Relaxed structures: Pa-3 PdAs2(100) on Fm-3m ZrN(100)

4 cells of PdAs2(100) on 13 of ZrN(100), with [001] along [015]; the film is strained by −2.9% and −2.9% in the plane and +2.1% along its normal. The learned potential PET-MAD placed the film on the substrate, for up to three pairs of terminations. DFT then relaxed up to 6 Å on each side of the interface, with the rest of the substrate held and the rest of the film rigid, and the same atoms of each slab alone.

The interface (64 As, 78 N, 32 Pd and 78 Zr atoms), relaxed in r2SCAN+rVV10:
252
Lattice="-9.716 -6.4773 0 6.4773 -9.716 0 0 0 38.4" pbc="T T F"
N -3.234 -12.954 6.796
N 0.004 -12.954 6.796
N -6.473 -9.715 6.796
N -3.234 -9.715 6.796
N 0.004 -9.715 6.796
N 3.243 -9.715 6.796
N -9.712 -6.476 6.796
N -6.473 -6.476 6.796
N -3.234 -6.476 6.796
N 0.004 -6.476 6.796
N 3.243 -6.476 6.796
N -3.234 -3.237 6.796
N 0.004 -3.237 6.796
Zr -1.618 -14.573 6.999
Zr -4.857 -11.335 6.999
Zr -1.618 -11.335 6.999
Zr 1.621 -11.335 6.999
Zr -8.095 -8.096 6.999
Zr -4.856 -8.096 6.999
Zr -1.618 -8.096 6.999
Zr 1.621 -8.096 6.999
Zr 4.859 -8.096 6.999
Zr -4.857 -4.858 6.999
Zr -1.618 -4.857 6.999
Zr 1.621 -4.857 6.999
Zr -1.618 -1.619 6.999
N -1.617 -14.575 9.151
Zr -3.239 -12.956 9.184
Zr -0.001 -12.956 9.184
N -4.856 -11.336 9.151
N -1.617 -11.336 9.151
N 1.621 -11.336 9.151
Zr -6.478 -9.717 9.184
Zr -3.239 -9.717 9.184
Zr 0 -9.717 9.184
Zr 3.238 -9.717 9.184
N -8.095 -8.097 9.151
N -4.856 -8.097 9.151
N -1.617 -8.097 9.151
N 1.621 -8.097 9.151
N 4.86 -8.097 9.151
Zr -6.478 -6.479 9.184
Zr -3.239 -6.478 9.184
Zr -0.001 -6.479 9.184
Zr 3.238 -6.478 9.184
N -4.856 -4.859 9.151
N -1.617 -4.859 9.151
N 1.621 -4.859 9.151
Zr -3.239 -3.24 9.184
Zr -0.001 -3.24 9.184
N -1.617 -1.62 9.151
Zr -0.001 -0.001 9.184
Zr -1.619 -14.574 11.46
N -3.239 -12.955 11.46
N 0 -12.955 11.46
Zr -4.858 -11.335 11.46
Zr -1.619 -11.335 11.46
Zr 1.619 -11.335 11.46
N -6.477 -9.716 11.46
N -3.239 -9.716 11.46
N 0 -9.716 11.46
N 3.239 -9.716 11.46
Zr -8.097 -8.097 11.46
Zr -4.858 -8.097 11.46
Zr -1.619 -8.097 11.46
Zr 1.619 -8.097 11.46
Zr 4.858 -8.097 11.46
N -6.477 -6.477 11.46
N -3.239 -6.477 11.46
N 0 -6.477 11.46
N 3.239 -6.477 11.46
Zr -4.858 -4.858 11.46
Zr -1.619 -4.858 11.46
Zr 1.619 -4.858 11.46
N -3.239 -3.239 11.46
N 0 -3.239 11.46
Zr -1.619 -1.619 11.46
N 0 0 11.46
N -1.619 -14.574 13.75
Zr -3.239 -12.955 13.75
Zr 0 -12.955 13.75
N -4.858 -11.335 13.75
N -1.619 -11.335 13.75
N 1.619 -11.335 13.75
Zr -6.477 -9.716 13.75
Zr -3.239 -9.716 13.75
Zr 0 -9.716 13.75
Zr 3.239 -9.716 13.75
N -8.097 -8.097 13.75
N -4.858 -8.097 13.75
N -1.619 -8.097 13.75
N 1.619 -8.097 13.75
N 4.858 -8.097 13.75
Zr -6.477 -6.477 13.75
Zr -3.239 -6.477 13.75
Zr 0 -6.477 13.75
Zr 3.239 -6.477 13.75
N -4.858 -4.858 13.75
N -1.619 -4.858 13.75
N 1.619 -4.858 13.75
Zr -3.239 -3.239 13.75
Zr 0 -3.239 13.75
N -1.619 -1.619 13.75
Zr 0 0 13.75
Zr -1.627 -14.579 16.03
Zr -4.878 -11.326 16.037
Zr -1.628 -11.345 16.024
Zr 1.619 -11.344 16.033
Zr -8.096 -8.083 16.035
Zr -1.611 -8.084 16.049
Zr 4.846 -8.106 16.041
Zr -4.859 -4.868 16.033
Zr -1.597 -4.875 16.049
Zr -1.619 -1.632 16.024
N -3.256 -12.956 16.121
N -0.003 -12.962 16.131
N -3.243 -9.701 16.073
N 0.006 -9.717 16.079
N 6.464 -9.715 16.127
Zr -4.857 -8.069 16.052
Zr 1.64 -8.105 16.053
N 0.025 -6.485 16.146
N 3.239 -6.478 16.149
Zr 1.635 -4.853 16.052
N -3.235 -3.255 16.101
N 0.011 -3.248 16.114
N -6.474 -9.695 16.152
N 3.237 -9.729 16.174
N -6.478 -6.473 16.156
N -3.232 -6.475 16.165
N -1.637 -1.724 18.14
N -1.681 -14.561 18.24
N -4.89 -11.271 18.199
N -8.176 -8.084 18.155
N 1.658 -8.136 18.234
N -4.831 -4.862 18.185
N -1.489 -4.89 18.241
N 1.634 -4.773 18.242
N -1.632 -11.369 18.273
N 1.604 -11.361 18.299
Zr 0.012 -9.769 18.329
Zr -3.255 -9.683 18.323
N -4.85 -8.069 18.292
N -1.614 -8.071 18.269
N 4.863 -8.137 18.259
Zr -0.015 -12.988 18.374
Zr -3.251 -12.941 18.359
Zr 6.454 -9.714 18.409
Zr 0.023 -3.251 18.424
Zr -3.245 -3.231 18.38
Zr -6.479 -9.665 18.476
Zr 3.261 -9.743 18.503
Zr -6.468 -6.464 18.535
Zr 0.042 -6.511 18.458
Zr 3.262 -6.5 18.489
Zr -3.235 -6.43 18.486
As -7.534 -7.851 20.74
As -1.38 -1.205 20.703
As -3.059 -4.47 20.836
As -4.536 -12.571 20.872
As 1.823 -6.456 20.858
As -6.29 -4.745 20.882
As -3.005 -9.732 21.012
As 0.208 -9.316 20.993
Pd 0.422 -2.947 21.389
Pd 2.921 -11.859 21.521
Pd -0.401 -7.038 21.598
Pd -4.45 -6.251 21.609
Pd -1.953 -15.24 21.671
Pd -5.239 -10.33 21.686
Pd 3.665 -7.859 21.658
Pd -1.154 -11.159 21.764
As -1.062 -4.736 22.127
As 2.193 -4.502 22.19
As -2.667 -12.98 22.317
As 0.729 -12.605 22.3
As 2.178 -9.647 22.284
As -2.617 -7.745 22.26
As 5.52 -9.332 22.392
As -5.862 -8.064 22.388
As 0.622 -7.185 23.935
As 3.93 -6.874 23.949
As -4.135 -5.285 23.931
As -2.58 -2.314 23.887
As 0.711 -2.024 23.88
As -4.221 -10.44 23.978
As -0.905 -10.132 23.998
As -7.433 -5.579 23.961
Pd -1.901 -4.565 24.63
Pd 0.547 -13.484 24.674
Pd -3.529 -12.708 24.689
Pd 5.378 -10.243 24.703
Pd 1.34 -9.443 24.683
Pd -2.725 -8.614 24.672
Pd -6.768 -7.832 24.704
Pd 2.103 -5.372 24.656
As -2.81 -14.948 25.423
As -1.289 -11.994 25.421
As 2.07 -11.7 25.394
As -6.081 -10.09 25.42
As 3.557 -8.72 25.415
As -4.526 -7.108 25.421
As -1.209 -6.818 25.406
As 0.313 -3.837 25.381
As -4.454 -12.484 26.984
As -2.896 -9.554 26.981
As 0.404 -9.245 26.984
As -7.692 -7.626 26.984
As 1.962 -6.315 26.981
As -6.135 -4.696 26.981
As -2.834 -4.388 26.984
As -1.276 -1.457 26.981
Pd -1.895 -15.096 27.729
Pd 2.963 -11.858 27.729
Pd -1.09 -11.049 27.727
Pd -5.133 -10.238 27.729
Pd 3.768 -7.811 27.727
Pd -0.275 -7 27.729
Pd -4.328 -6.191 27.727
Pd 0.53 -2.953 27.727
As -2.597 -12.845 28.46
As 0.724 -12.559 28.461
As 2.261 -9.606 28.46
As 5.582 -9.321 28.461
As -5.835 -7.987 28.46
As -2.514 -7.701 28.461
As -0.977 -4.748 28.46
As 2.343 -4.463 28.461
As -4.277 -10.409 30.146
As -0.914 -10.19 30.142
As 0.581 -7.17 30.146
As 3.944 -6.951 30.142
As -7.516 -5.551 30.146
As -4.153 -5.332 30.142
As -2.658 -2.312 30.146
As 0.705 -2.093 30.142
Pd 0.516 -13.454 30.723
Pd -3.501 -12.695 30.723
Pd 5.374 -10.215 30.723
Pd 1.357 -9.457 30.723
Pd -2.722 -8.596 30.723
Pd -6.74 -7.837 30.723
Pd 2.136 -5.357 30.723
Pd -1.882 -4.599 30.723
As -2.906 -14.912 31.602
As -1.305 -12.054 31.598
As 1.952 -11.674 31.602
As -6.145 -10.054 31.602
As 3.553 -8.815 31.598
As -4.544 -7.196 31.598
As -1.287 -6.816 31.602
As 0.314 -3.957 31.598

The strained slab of Pa-3 PdAs2(100) alone (64 As and 32 Pd atoms), relaxed in r2SCAN+rVV10:
96
Lattice="-9.716 -6.4773 0 6.4773 -9.716 0 0 0 24" pbc="T T F"
As -4.63 -12.584 6.618
As -3.04 -9.706 6.617
As 0.228 -9.345 6.617
As -7.868 -7.726 6.617
As 1.818 -6.468 6.617
As -6.278 -4.848 6.617
As -3.01 -4.487 6.618
As -1.42 -1.61 6.617
Pd -1.985 -15.204 7.536
Pd 2.873 -11.965 7.536
Pd -1.202 -11.115 7.536
Pd -5.224 -10.346 7.536
Pd 3.656 -7.877 7.536
Pd -0.366 -7.107 7.536
Pd -4.441 -6.257 7.536
Pd 0.417 -3.019 7.536
As -2.76 -12.921 8.076
As 0.607 -12.709 8.075
As 2.098 -9.683 8.076
As 5.465 -9.47 8.075
As -5.999 -8.063 8.076
As -2.632 -7.851 8.075
As -1.141 -4.825 8.076
As 2.226 -4.612 8.075
As -4.221 -10.436 9.739
As -0.899 -10.156 9.739
As 0.637 -7.197 9.739
As 3.959 -6.917 9.739
As -7.459 -5.578 9.739
As -4.138 -5.298 9.739
As -2.601 -2.339 9.739
As 0.72 -2.059 9.739
Pd 0.513 -13.5 10.47
Pd -3.526 -12.705 10.471
Pd 5.371 -10.261 10.47
Pd 1.331 -9.466 10.471
Pd -2.725 -8.642 10.47
Pd -6.765 -7.847 10.471
Pd 2.132 -5.403 10.47
Pd -1.907 -4.608 10.471
As -2.837 -14.948 11.208
As -1.294 -12.002 11.207
As 2.021 -11.71 11.208
As -6.076 -10.09 11.208
As 3.564 -8.764 11.207
As -4.533 -7.144 11.207
As -1.218 -6.852 11.208
As 0.325 -3.906 11.207
As -4.479 -12.522 12.79
As -2.921 -9.591 12.787
As 0.379 -9.283 12.79
As -7.718 -7.664 12.79
As 1.937 -6.352 12.787
As -6.16 -4.733 12.787
As -2.86 -4.425 12.79
As -1.302 -1.494 12.787
Pd -1.92 -15.134 13.535
Pd 2.938 -11.895 13.535
Pd -1.115 -11.087 13.533
Pd -5.158 -10.276 13.535
Pd 3.743 -7.848 13.533
Pd -0.3 -7.037 13.535
Pd -4.354 -6.229 13.533
Pd 0.504 -2.99 13.533
As -2.622 -12.882 14.266
As 0.699 -12.597 14.267
As 2.236 -9.643 14.266
As 5.557 -9.358 14.267
As -5.861 -8.024 14.266
As -2.54 -7.739 14.267
As -1.002 -4.785 14.266
As 2.318 -4.5 14.267
As -0.939 -10.227 15.948
As 3.919 -6.989 15.948
As -4.178 -5.37 15.948
As 0.68 -2.131 15.948
As -4.302 -10.447 15.952
As 0.556 -7.208 15.952
As -7.541 -5.588 15.952
As -2.683 -2.35 15.952
Pd 0.491 -13.491 16.529
Pd -3.527 -12.733 16.529
Pd 5.349 -10.253 16.529
Pd 1.331 -9.494 16.529
Pd -2.747 -8.633 16.529
Pd -6.765 -7.875 16.529
Pd 2.11 -5.395 16.529
Pd -1.907 -4.636 16.529
As -2.931 -14.95 17.408
As -1.33 -12.091 17.404
As 1.927 -11.711 17.408
As -6.17 -10.092 17.408
As 3.528 -8.853 17.404
As -4.569 -7.234 17.404
As -1.312 -6.853 17.408
As 0.289 -3.995 17.404
